Relaxed structures from a DFT study of an O vacancy holding one H in amorphous InGaZnO4

They can include metastable forms and reference structures, such as a clean host or a free molecule. Learned potentials proposed many of the starting structures, and made any amorphous part.

A periodic cell (Ga24HIn24O95Zn24, charge -1), relaxed in HSE06:
168
Lattice="12.9211 0 0 0 12.9211 0 0 0 12.9211" pbc="T T T"
O 11.396 3.4 0.04
O 10.75 6.824 0.008
O 8.342 3.641 0.235
Zn 12.028 5.27 0.203
Ga 8.932 6.842 0.162
O 9.052 11.482 0.267
In 3.712 4.708 0.501
O 2.913 6.726 0.477
Ga 10.037 0.054 0.634
O 1.275 11.301 0.847
O 5.832 7.751 0.875
Ga 4.008 8.209 0.943
O 6.496 1.492 1.1
O 5.855 4.777 1.099
O 11.442 9.728 1.126
O 3.484 2.493 1.241
In 7.61 10.019 1.307
O 9.664 1.663 1.429
O 0.573 2.519 1.438
In 12.205 7.848 1.528
O 3.962 9.966 1.48
Ga 7.962 2.461 1.613
Ga 12.57 11.058 1.584
O 0.069 5.912 1.727
O 11.499 12.602 1.665
O 8.278 6.353 1.831
Ga 6.439 6.324 1.93
In 3.014 11.765 1.889
In 11.54 2.674 2.069
Zn 4.961 1.641 2.313
Ga 2.027 3.181 2.288
O 2.806 4.851 2.383
Zn 1.833 6.645 2.553
O 0.985 8.556 2.574
O 6.275 10.302 2.847
O 3.851 7.607 2.851
O 10.888 4.383 2.959
O 8.893 10.069 2.981
O 3.803 0.277 3.075
Zn 9.539 5.692 3.135
O 10.79 7.341 3.16
O 8.129 2.928 3.344
O 12.718 11.007 3.438
In 4.382 9.515 3.53
O 5.033 2.937 3.72
Zn 12.349 5.424 3.724
O 6.18 6.016 3.819
Ga 9.864 8.748 3.812
O 2.711 10.82 3.801
Ga 1.137 9.79 3.905
In 11.359 12.578 3.88
O 11.622 1.752 3.965
O 9.234 0.205 4.083
O 1.924 2.769 4.069
Zn 4.119 6.234 4.213
Ga 7.324 9.807 4.268
Zn 9.646 2.16 4.354
In 6.701 3.94 4.374
O 1.01 6.299 4.4
O 8.139 8.156 4.45
Ga 3.585 3.093 4.843
O 8.578 5.27 4.931
In 3.015 12.817 4.96
O 1 0.278 5.198
Ga 7.458 6.704 5.195
O 5.571 9.486 5.235
O 10.548 9.486 5.323
Ga 7.949 12.713 5.269
In 0.271 2.433 5.37
H 3.757 7.484 5.402
O 6.197 0.159 5.504
O 12.022 4.33 5.531
O 3.905 4.786 5.461
O 1.541 9.1 5.568
O 7.835 10.866 5.694
Ga 0.739 7.427 5.788
O 11.347 12.299 5.912
O 3.674 1.654 6.021
O 9.531 2.705 6.203
O 6.414 3.469 6.33
In 10.067 4.694 6.523
In 9.873 11.037 6.533
O 3.566 11.557 6.497
Zn 4.792 7.968 6.587
In 5.606 11.172 6.603
Ga 0.052 12.632 6.697
O 6.591 6.886 6.79
In 11.461 8.25 6.816
O 1.632 3.558 6.897
In 5.724 1.614 6.965
O 9.995 6.778 7.019
O 8.728 12.813 7.004
Zn 0.101 4.84 7.127
Zn 2.196 10.296 7.083
O 12.884 1.471 7.256
In 3.029 5.178 7.269
O 1.285 6.394 7.333
Zn 6.644 4.982 7.485
Ga 9.11 1.601 7.556
O 0.549 11.19 7.652
Zn 2.46 2.04 7.781
O 3.99 6.854 8.027
O 5.469 9.526 7.958
O 10.685 9.918 8.057
O 11.495 4.322 8.232
O 8.524 4.928 8.228
O 5.765 12.558 8.21
O 7.535 1.9 8.518
O 4.413 2.026 8.512
Zn 6.652 8.112 8.516
Zn 12.011 2.378 8.645
Ga 9.232 6.601 8.697
O 2.713 9.284 8.676
Zn 1.668 7.687 8.828
O 10.288 1.496 8.929
O 2.146 0.625 9.136
Zn 7.348 0.041 9.248
O 3.055 4.34 9.247
O 5.859 4.952 9.187
O 8.384 8.174 9.179
O 12.781 8.311 9.24
In 12.476 10.363 9.346
In 4.155 0.13 9.501
Ga 4.322 9.526 9.469
Zn 8.054 3.571 9.622
Zn 9.451 9.73 9.568
O 11.975 12.459 9.822
O 8.945 11.788 9.915
In 4.42 6.29 9.986
O 10.448 6.35 10
In 4.834 3.361 10.058
Ga 11.272 4.636 10.09
Ga 10.312 0.166 10.168
Ga 0.816 -0.001 10.251
O 12.751 3.157 10.277
O 5.441 8.154 10.272
O 4.148 11.125 10.414
In 1.441 4.588 10.497
O 2.288 6.633 10.476
O 9.758 3.693 10.635
O 1.094 11.127 10.585
O 10.869 9.579 10.883
In 11.79 7.605 10.988
O 6.758 3.176 11.126
O 6.583 12.837 11.118
O 4.405 1.578 11.168
O 12.595 5.543 11.191
O 4.789 4.957 11.631
Zn 7.931 11.543 11.607
O 0.986 0.895 11.84
O 10.039 0.945 11.858
Zn 6.619 8.182 11.946
O 7.57 6.27 11.951
Ga 1.96 7.542 12.046
In 2.378 10.744 12.048
Zn 5.226 11.576 12.036
Zn 6.243 1.534 12.103
O 3.23 8.899 12.068
Ga 9.773 2.856 12.24
O 2.126 3.643 12.192
Zn 0.174 2.611 12.272
Ga 6.751 4.647 12.331
O 0.307 8.104 12.437
O 6.588 10.281 12.372
In 2.828 1.516 12.478
Zn 10.178 9.805 12.655
O 3.61 12.376 12.834
O 8.572 8.663 12.909

A periodic cell (Ga24HIn24O95Zn24, charge +1), relaxed in r2SCAN:
168
Lattice="12.9211 0 0 0 12.9211 0 0 0 12.9211" pbc="T T T"
Zn 12.099 5.142 0.11
Ga 9.014 6.784 0.103
O 3.635 12.319 0.119
O 8.383 3.638 0.284
O 9.018 11.423 0.272
In 3.728 4.742 0.43
O 3.06 6.879 0.529
Ga 9.97 0.027 0.618
Ga 4.15 8.424 0.655
O 1.224 11.167 0.874
O 5.901 7.823 0.974
O 11.417 9.634 1.028
O 5.863 4.77 1.092
O 6.467 1.452 1.186
O 3.538 2.495 1.347
In 7.584 9.873 1.336
O 0.616 2.49 1.448
In 12.231 7.772 1.425
O 9.659 1.601 1.496
O 0.223 5.884 1.525
Ga 7.969 2.407 1.625
Ga 12.484 10.988 1.555
O 11.469 12.563 1.608
O 8.377 6.379 1.808
O 3.961 9.831 1.759
Ga 6.545 6.294 1.866
In 11.538 2.624 2.04
In 2.879 11.592 2.04
Ga 2.056 3.18 2.316
Zn 4.925 1.501 2.436
O 2.902 4.88 2.367
Zn 1.83 6.671 2.505
O 0.961 8.51 2.575
O 11.055 4.441 2.828
O 9.049 10.009 2.946
O 6.33 10.123 3.039
Zn 9.618 5.626 3.089
O 3.772 0.099 3.199
O 10.925 7.267 3.161
O 8.188 2.897 3.348
O 12.538 10.907 3.414
O 3.767 7.425 3.525
O 4.989 2.932 3.749
O 6.227 5.884 3.711
Zn 12.419 5.445 3.75
Zn 4.192 5.48 3.755
In 4.405 9.482 3.75
In 11.24 12.523 3.825
O 11.56 1.71 3.942
Ga 10.032 8.667 3.856
Ga 0.849 9.655 4.01
O 2.511 10.623 4.029
O 9.104 0.116 4.08
O 1.907 2.812 4.094
Ga 7.644 9.832 4.233
Zn 9.615 2.045 4.389
In 6.756 3.83 4.407
O 1.139 6.174 4.366
H 3.364 7.462 4.433
O 8.247 8.115 4.443
Ga 3.555 2.988 4.946
O 8.678 5.246 4.855
Ga 7.462 6.633 5.029
O 0.929 0.236 5.132
In 2.938 12.647 5.103
In 0.226 2.398 5.342
Ga 7.819 12.7 5.303
O 10.551 9.484 5.4
O 6.062 0.099 5.519
O 12.06 4.316 5.524
O 3.949 4.705 5.49
O 0.429 8.768 5.613
Ga 1.65 7.337 5.699
O 5.088 9.379 5.683
O 7.752 10.814 5.752
O 11.238 12.361 5.881
O 3.619 1.556 6.077
O 9.565 2.687 6.198
O 6.477 3.407 6.365
In 10.13 4.696 6.445
In 9.793 11.087 6.558
Ga 12.887 12.618 6.632
O 6.757 6.753 6.665
Zn 3.737 8.361 6.781
In 5.52 11.168 6.778
In 11.72 8.536 6.938
O 3.474 11.673 6.86
In 5.699 1.594 7.023
O 1.659 3.573 6.959
O 10.519 6.811 6.997
O 8.618 12.853 7.02
Zn 0.122 4.87 7.116
O 12.916 1.45 7.248
In 3.071 5.159 7.295
Zn 6.699 4.987 7.444
O 1.253 6.426 7.383
Ga 9.082 1.639 7.578
O 0.366 11.163 7.623
Zn 2.403 1.962 7.744
Zn 6.618 8.224 7.823
O 4.186 6.813 7.948
O 8.687 5.037 8.08
O 10.658 10.069 8.106
Zn 2.2 11.064 8.217
O 11.584 4.244 8.298
O 5.804 12.678 8.26
Ga 9.291 6.782 8.419
O 5.8 9.808 8.375
O 4.358 2.087 8.543
O 7.545 1.965 8.586
O 2.981 9.234 8.594
Zn 12.035 2.353 8.676
O 8.313 8.278 8.791
O 10.322 1.45 8.899
Zn 1.67 7.763 8.873
O 2.175 0.458 8.988
O 12.737 8.42 9.003
O 6.082 4.859 9.228
Zn 7.379 0.087 9.31
O 3.167 4.452 9.308
Zn 9.319 9.737 9.514
In 12.326 10.522 9.454
In 4.212 0.185 9.56
Zn 7.913 3.726 9.572
Ga 4.505 9.542 9.679
Ga 10.99 4.812 9.947
In 4.503 6.283 9.946
O 10.32 6.53 9.929
O 8.915 11.779 9.947
In 4.881 3.344 10.105
O 11.963 12.529 10.125
Ga 10.249 0.193 10.205
Ga 0.77 0.388 10.214
O 0.328 2.433 10.234
O 1.255 11.211 10.215
In 1.442 4.434 10.438
O 2.279 6.679 10.473
O 4.111 11.188 10.501
O 9.649 3.748 10.589
O 5.309 8.116 10.582
O 10.819 9.556 10.814
In 11.809 7.605 10.878
O 12.513 5.299 10.97
O 4.407 1.563 11.234
O 6.769 3.101 11.207
O 6.55 12.808 11.161
O 4.846 4.971 11.61
Zn 7.873 11.485 11.628
O 9.874 0.97 11.867
Zn 6.728 8.108 11.904
O 1.164 0.604 12.013
O 7.599 6.217 11.964
Ga 2.026 7.606 12.042
In 2.242 11.02 11.958
O 3.146 9.117 12.101
Zn 5.202 11.603 12.145
Zn 6.255 1.484 12.187
Ga 9.748 2.868 12.186
O 2.157 3.636 12.223
Zn 0.271 2.42 12.333
Ga 6.788 4.591 12.348
O 0.313 8.079 12.297
O 6.521 10.256 12.468
In 2.916 1.456 12.635
Zn 10.137 9.816 12.588
O 10.824 6.72 12.824
O 8.573 8.604 12.826
O 11.446 3.273 12.864

A periodic cell (Ga24HIn24O95Zn24, charge +1), relaxed in HSE06:
168
Lattice="12.9211 0 0 0 12.9211 0 0 0 12.9211" pbc="T T T"
Zn 12.086 5.164 0.094
Ga 9.002 6.798 0.112
O 3.63 12.308 0.109
O 8.37 3.612 0.272
O 9.035 11.434 0.279
In 3.716 4.749 0.42
O 3.031 6.867 0.529
Ga 9.988 0.038 0.621
Ga 4.116 8.406 0.684
O 1.236 11.181 0.878
O 5.859 7.789 0.964
O 11.445 9.639 1.011
O 5.844 4.769 1.07
O 6.471 1.451 1.189
In 7.606 9.913 1.343
O 3.519 2.465 1.351
In 12.221 7.777 1.429
O 9.668 1.603 1.506
O 0.599 2.514 1.46
O 0.189 5.894 1.531
Ga 7.974 2.398 1.628
Ga 12.498 10.989 1.56
O 11.475 12.556 1.609
O 8.356 6.358 1.801
O 3.954 9.825 1.771
Ga 6.529 6.279 1.859
In 11.535 2.648 2.046
In 2.888 11.585 2.038
Ga 2.057 3.17 2.318
Zn 4.922 1.501 2.439
O 2.902 4.866 2.354
Zn 1.803 6.658 2.503
O 0.942 8.511 2.58
O 11.034 4.435 2.851
O 9.039 10.001 2.959
O 6.33 10.111 3.024
Zn 9.601 5.627 3.092
O 10.901 7.273 3.148
O 3.782 0.075 3.201
O 8.175 2.896 3.349
O 12.545 10.92 3.413
O 3.782 7.43 3.524
O 6.223 5.856 3.704
O 4.977 2.932 3.756
Zn 4.173 5.478 3.764
Zn 12.398 5.453 3.76
In 4.4 9.487 3.752
In 11.249 12.54 3.808
O 11.57 1.713 3.935
Ga 10.007 8.653 3.865
Ga 0.846 9.66 4.009
O 2.509 10.621 4.02
O 9.119 0.122 4.091
O 1.905 2.811 4.097
Ga 7.625 9.823 4.234
Zn 9.62 2.053 4.389
In 6.744 3.812 4.407
O 1.127 6.179 4.36
H 3.373 7.47 4.421
O 8.221 8.105 4.436
O 8.673 5.249 4.867
Ga 3.547 2.988 4.955
Ga 7.444 6.62 5.023
O 0.95 0.25 5.145
In 2.94 12.657 5.094
In 0.227 2.401 5.342
Ga 7.847 12.692 5.319
O 10.533 9.438 5.416
O 12.045 4.305 5.529
O 3.918 4.704 5.498
O 6.098 0.101 5.554
O 0.417 8.771 5.612
Ga 1.642 7.342 5.689
O 5.104 9.408 5.665
O 7.78 10.812 5.739
O 11.266 12.311 5.845
O 3.635 1.556 6.078
O 9.553 2.685 6.204
O 6.458 3.414 6.359
In 10.123 4.686 6.449
In 9.819 11.068 6.535
O 6.728 6.762 6.649
Ga 12.889 12.625 6.623
Zn 3.753 8.35 6.756
In 5.514 11.184 6.778
O 3.483 11.68 6.831
In 11.726 8.525 6.94
In 5.708 1.598 7.033
O 1.653 3.561 6.964
O 10.551 6.795 7.007
O 8.665 12.833 7.019
Zn 0.111 4.862 7.115
O 12.867 1.454 7.22
In 3.044 5.158 7.299
Zn 6.693 4.998 7.442
O 1.24 6.424 7.367
Ga 9.102 1.621 7.581
O 0.384 11.198 7.642
Zn 2.435 1.969 7.754
Zn 6.678 8.247 7.808
O 4.142 6.802 7.96
O 8.687 5.05 8.074
O 10.689 10.08 8.092
Zn 2.217 11.06 8.188
O 11.58 4.239 8.305
O 5.81 9.81 8.349
O 5.793 12.68 8.271
Ga 9.321 6.776 8.419
O 7.558 1.953 8.571
O 4.379 2.086 8.552
O 2.99 9.245 8.584
Zn 12.042 2.349 8.681
O 8.361 8.284 8.768
O 10.319 1.454 8.918
Zn 1.686 7.756 8.858
O 2.189 0.466 9.005
O 12.749 8.434 9.004
O 6.066 4.861 9.222
Zn 7.373 0.085 9.316
O 3.142 4.434 9.304
In 12.348 10.528 9.448
Zn 9.352 9.755 9.5
In 4.216 0.193 9.573
Zn 7.914 3.718 9.566
Ga 4.519 9.544 9.652
In 4.499 6.288 9.94
O 10.347 6.528 9.926
Ga 11.002 4.809 9.952
O 8.919 11.788 9.963
In 4.869 3.358 10.104
O 11.971 12.529 10.117
Ga 10.261 0.192 10.213
Ga 0.782 0.374 10.228
O 0.337 2.433 10.235
O 1.251 11.226 10.252
In 1.445 4.412 10.451
O 2.287 6.68 10.468
O 4.121 11.183 10.486
O 9.652 3.758 10.594
O 5.307 8.121 10.565
O 10.834 9.561 10.812
In 11.812 7.619 10.868
O 12.526 5.285 10.967
O 4.399 1.573 11.232
O 6.751 3.119 11.198
O 6.549 12.82 11.172
O 4.824 4.98 11.598
Zn 7.877 11.513 11.649
O 9.894 0.974 11.873
Zn 6.693 8.112 11.937
O 1.164 0.627 12.022
O 7.591 6.225 11.976
Ga 2.021 7.596 12.032
In 2.252 11.001 11.969
O 3.132 9.107 12.126
Zn 5.203 11.592 12.132
Zn 6.251 1.503 12.187
Ga 9.753 2.873 12.185
O 2.166 3.637 12.232
Zn 0.264 2.419 12.344
Ga 6.781 4.599 12.341
O 0.306 8.048 12.287
O 6.536 10.268 12.489
In 2.92 1.448 12.631
Zn 10.144 9.807 12.592
O 10.806 6.735 12.817
O 11.439 3.284 12.872
O 8.568 8.616 12.858

A periodic cell (Ga24HIn24O95Zn24, charge +1), relaxed in r2SCAN:
168
Lattice="12.9211 0 0 0 12.9211 0 0 0 12.9211" pbc="T T T"
Zn 12.127 5.172 0.082
Ga 9.003 6.776 0.113
O 3.629 12.288 0.067
O 8.975 11.466 0.23
O 8.408 3.641 0.28
O 3.038 6.822 0.337
In 3.771 4.63 0.454
Ga 9.929 0.06 0.596
O 1.198 11.168 0.799
O 11.399 9.693 0.93
O 6.015 7.691 0.996
O 5.907 4.707 1.14
O 6.496 1.433 1.167
Ga 4.208 7.992 1.163
O 3.547 2.43 1.33
In 7.551 9.889 1.342
O 0.613 2.385 1.422
In 12.119 7.813 1.409
O 9.647 1.635 1.495
O 3.84 9.718 1.533
Ga 12.456 11.035 1.491
Ga 7.96 2.446 1.646
O 0.147 5.917 1.594
O 11.441 12.605 1.569
O 8.445 6.271 1.805
In 11.546 2.627 2.025
Ga 6.621 6.202 1.984
In 2.878 11.506 1.955
Ga 2.042 3.099 2.274
O 2.778 4.825 2.274
Zn 1.807 6.776 2.261
Zn 4.937 1.373 2.384
O 0.887 8.533 2.497
O 11.152 4.437 2.882
O 6.151 10.105 2.897
O 3.863 7.386 2.962
O 8.837 10.12 3.008
Zn 9.752 5.695 3.124
O 10.822 7.441 3.109
O 3.755 12.92 3.137
O 8.097 2.985 3.365
O 12.491 10.944 3.355
Zn 12.667 5.371 3.692
In 4.263 9.346 3.653
O 4.92 2.71 3.765
O 6.328 5.899 3.814
Ga 9.843 8.786 3.828
In 11.163 12.548 3.776
O 11.543 1.723 3.932
Zn 3.502 5.723 3.932
Ga 0.744 9.649 3.94
O 9.082 0.229 4.029
O 2.454 10.556 3.951
O 1.861 2.826 4.077
In 6.515 3.862 4.318
O 1.476 6.224 4.316
Ga 7.232 9.766 4.321
Zn 9.57 2.165 4.367
O 8.125 8.166 4.447
Ga 3.508 2.901 4.926
O 8.9 5.342 4.887
In 2.951 12.554 5.04
O 0.963 0.2 5.105
Ga 7.576 6.598 5.099
Ga 7.808 12.732 5.224
In 0.189 2.364 5.31
O 3.977 4.644 5.438
O 5.381 9.508 5.407
O 10.516 9.525 5.363
O 6.047 0.107 5.474
O 12.218 4.386 5.483
O 0.372 8.706 5.519
Ga 1.811 7.493 5.651
O 7.733 10.868 5.721
O 11.229 12.374 5.836
O 3.582 1.45 6.067
O 9.725 2.725 6.197
O 6.519 3.396 6.303
In 10.247 4.749 6.434
Zn 3.402 9.254 6.471
In 9.758 11.115 6.508
Ga 12.885 12.587 6.576
O 3.459 11.279 6.68
O 6.943 6.722 6.778
In 5.657 11.155 6.777
In 11.672 8.567 6.873
In 5.721 1.596 6.969
O 1.73 3.543 6.97
O 10.522 6.842 7.024
O 8.61 12.912 6.953
Zn 0.254 4.904 7.09
O 0.035 1.425 7.22
In 3.168 5.064 7.298
O 1.458 6.45 7.274
Zn 6.835 4.912 7.442
Ga 9.107 1.684 7.527
O 0.384 11.134 7.562
Zn 2.394 1.886 7.715
H 3.805 7.549 7.918
O 4.351 6.745 7.963
Zn 6.519 8.154 7.957
O 8.78 4.99 8.12
O 10.626 10.104 8.065
O 5.821 12.68 8.203
O 11.701 4.288 8.267
O 5.577 9.727 8.331
Zn 2.187 11.156 8.312
Ga 9.261 6.789 8.42
O 7.563 1.99 8.545
O 4.391 2.071 8.51
O 2.914 9.153 8.515
Zn 12.054 2.364 8.628
Zn 1.564 7.749 8.847
O 8.285 8.283 8.827
O 2.245 0.359 8.93
O 10.327 1.496 8.871
O 12.678 8.419 8.954
O 6.097 4.856 9.201
Zn 7.413 0.115 9.253
O 3.243 4.432 9.312
In 12.288 10.536 9.395
Zn 9.308 9.742 9.487
In 4.316 0.21 9.602
Zn 7.989 3.713 9.593
Ga 4.322 9.462 9.804
Ga 11.033 4.834 9.909
O 10.339 6.538 9.911
O 8.915 11.818 9.914
In 4.534 6.212 10.045
O 11.958 12.557 10.043
In 4.969 3.309 10.076
Ga 10.252 0.233 10.176
Ga 0.785 0.377 10.155
O 0.386 2.405 10.16
O 1.207 11.233 10.163
In 1.479 4.415 10.424
O 2.273 6.614 10.363
O 4.094 11.236 10.436
O 5.398 8.044 10.477
O 9.722 3.751 10.582
O 10.807 9.583 10.783
In 11.787 7.635 10.884
O 12.544 5.277 10.963
O 6.497 12.803 11.08
O 4.428 1.596 11.241
O 6.836 3.08 11.197
O 3.084 9.138 11.504
O 4.889 4.882 11.649
Zn 7.839 11.494 11.576
O 9.887 0.998 11.846
O 7.619 6.191 11.941
Ga 2.074 7.663 11.884
Zn 6.691 8.083 11.937
In 2.223 10.982 11.896
O 1.162 0.586 11.956
Zn 5.171 11.497 12.124
Zn 6.292 1.455 12.173
Ga 9.779 2.889 12.187
O 2.15 3.59 12.211
Zn 0.276 2.399 12.298
O 0.341 8.021 12.273
Ga 6.831 4.571 12.377
O 6.542 10.225 12.408
Zn 10.067 9.85 12.542
In 2.909 1.416 12.604
O 10.823 6.73 12.802
O 11.482 3.289 12.859
O 8.572 8.597 12.86

A periodic cell (Ga24HIn24O95Zn24, charge +1), relaxed in HSE06:
168
Lattice="12.9211 0 0 0 12.9211 0 0 0 12.9211" pbc="T T T"
Zn 12.12 5.193 0.07
Ga 8.996 6.787 0.118
O 3.623 12.275 0.056
O 8.994 11.476 0.233
O 8.396 3.612 0.267
O 3.025 6.825 0.348
In 3.76 4.634 0.448
Ga 9.949 0.067 0.596
O 1.212 11.179 0.806
O 11.437 9.696 0.904
O 5.989 7.658 0.992
O 5.89 4.7 1.115
O 6.5 1.429 1.171
Ga 4.197 7.981 1.183
O 3.53 2.408 1.329
In 7.566 9.917 1.348
O 0.596 2.41 1.437
In 12.107 7.817 1.414
O 9.658 1.633 1.503
O 3.833 9.708 1.544
Ga 12.473 11.034 1.496
Ga 7.966 2.433 1.647
O 0.125 5.929 1.598
O 11.447 12.594 1.571
O 8.435 6.243 1.79
In 11.541 2.649 2.029
Ga 6.615 6.179 1.972
In 2.891 11.498 1.953
Ga 2.043 3.092 2.276
O 2.775 4.815 2.263
Zn 1.788 6.779 2.259
Zn 4.932 1.374 2.39
O 0.867 8.537 2.501
O 11.143 4.437 2.894
O 6.154 10.092 2.877
O 3.859 7.391 2.98
O 8.832 10.126 3.013
Zn 9.747 5.703 3.123
O 10.793 7.459 3.085
O 3.765 12.895 3.142
O 8.091 2.979 3.363
O 12.497 10.951 3.354
Zn 12.658 5.368 3.701
In 4.264 9.348 3.651
O 4.908 2.719 3.765
O 6.342 5.859 3.799
Ga 9.815 8.782 3.831
In 11.172 12.562 3.759
O 11.553 1.724 3.925
Zn 3.478 5.716 3.932
Ga 0.746 9.655 3.94
O 2.46 10.549 3.947
O 9.098 0.228 4.04
O 1.862 2.823 4.08
In 6.513 3.837 4.32
O 1.464 6.233 4.309
Ga 7.213 9.771 4.321
Zn 9.577 2.163 4.37
O 8.092 8.164 4.423
Ga 3.505 2.901 4.935
O 8.917 5.369 4.899
In 2.956 12.558 5.037
O 0.985 0.206 5.116
Ga 7.565 6.593 5.082
Ga 7.833 12.727 5.238
In 0.192 2.361 5.305
O 3.937 4.644 5.45
O 5.394 9.55 5.379
O 10.488 9.48 5.379
O 6.081 0.121 5.504
O 12.208 4.369 5.487
O 0.363 8.715 5.523
Ga 1.796 7.496 5.65
O 7.746 10.869 5.714
O 11.255 12.319 5.798
O 3.598 1.451 6.067
O 9.698 2.733 6.202
O 6.488 3.408 6.301
In 10.24 4.744 6.437
Zn 3.396 9.273 6.481
In 9.775 11.099 6.486
Ga 12.887 12.589 6.565
O 6.896 6.728 6.741
O 3.472 11.296 6.67
In 5.655 11.168 6.773
In 11.672 8.561 6.875
In 5.738 1.601 6.984
O 1.72 3.529 6.985
O 10.561 6.826 7.043
O 8.656 12.896 6.95
Zn 0.239 4.89 7.092
O 12.908 1.425 7.187
In 3.135 5.062 7.303
O 1.441 6.444 7.266
Zn 6.82 4.933 7.44
Ga 9.126 1.668 7.53
O 0.399 11.165 7.581
Zn 2.433 1.889 7.726
H 3.793 7.537 7.908
Zn 6.565 8.171 7.935
O 4.311 6.722 7.971
O 8.771 5.01 8.113
O 10.651 10.118 8.051
O 5.822 12.674 8.21
O 11.689 4.281 8.273
O 5.572 9.716 8.299
Zn 2.196 11.174 8.327
Ga 9.296 6.785 8.428
O 7.575 1.979 8.53
O 4.413 2.063 8.52
O 2.911 9.164 8.519
Zn 12.062 2.359 8.627
Zn 1.566 7.745 8.844
O 8.325 8.286 8.799
O 2.258 0.365 8.949
O 10.327 1.497 8.886
O 12.683 8.435 8.958
O 6.078 4.853 9.198
Zn 7.412 0.113 9.26
O 3.223 4.414 9.308
In 12.304 10.546 9.389
Zn 9.335 9.757 9.47
In 4.327 0.21 9.609
Zn 7.988 3.711 9.585
Ga 4.327 9.459 9.785
Ga 11.046 4.829 9.918
O 10.367 6.536 9.917
O 8.919 11.827 9.928
In 4.53 6.213 10.038
O 11.965 12.558 10.042
In 4.954 3.318 10.078
Ga 10.263 0.231 10.182
Ga 0.792 0.379 10.171
O 0.396 2.4 10.156
O 1.205 11.249 10.191
In 1.487 4.399 10.438
O 2.284 6.61 10.363
O 4.105 11.229 10.419
O 5.384 8.044 10.478
O 9.722 3.759 10.584
O 10.814 9.59 10.78
In 11.787 7.657 10.881
O 12.56 5.253 10.962
O 6.495 12.812 11.09
O 4.42 1.599 11.236
O 6.816 3.094 11.188
O 3.071 9.14 11.505
O 4.864 4.889 11.639
Zn 7.842 11.519 11.597
O 9.905 1.002 11.85
O 7.615 6.195 11.949
Ga 2.077 7.657 11.88
In 2.224 10.969 11.906
O 1.163 0.61 11.968
Zn 6.667 8.085 11.962
Zn 5.171 11.488 12.109
Zn 6.287 1.472 12.174
Ga 9.785 2.893 12.183
O 2.157 3.586 12.219
Zn 0.276 2.405 12.314
O 0.341 7.989 12.26
Ga 6.828 4.573 12.37
O 6.555 10.234 12.426
Zn 10.074 9.846 12.55
In 2.916 1.405 12.6
O 10.813 6.747 12.796
O 11.475 3.299 12.866
O 8.569 8.606 12.887
